Relaxed structures from a DFT study of a free-standing 0.42 nm diameter [111] nanowire of Mo3Si (Pm-3n); 8 atoms per repeat

They can include metastable forms, forms that only their symmetry keeps from distorting, and reference structures, such as a clean host or a free molecule. Many lattices were held, and may come from another functional.

A wire (6 Mo and 2 Si atoms), relaxed in PBEsol:
8
Lattice="8.4682 0 0 0 14.6 0 0 -7.3 12.644" pbc="T F F"
Si 8.292 2.822 5.225
Si 4.058 4.436 5.197
Mo 1.341 4.634 6.219
Mo 6.774 4.633 6.219
Mo 2.54 2.664 6.255
Mo 5.575 2.663 6.256
Mo 8.292 3.556 7.605
Mo 4.057 3.792 7.601

A wire (6 Mo and 2 Si atoms), relaxed in r2SCAN:
8
Lattice="8.4682 0 0 0 14.6 0 0 -7.3 12.644" pbc="T F F"
Si 8.292 2.813 5.243
Si 4.058 4.447 5.213
Mo 2.544 2.655 6.24
Mo 5.571 2.654 6.24
Mo 1.337 4.642 6.203
Mo 6.778 4.641 6.203
Mo 8.292 3.584 7.618
Mo 4.058 3.764 7.615
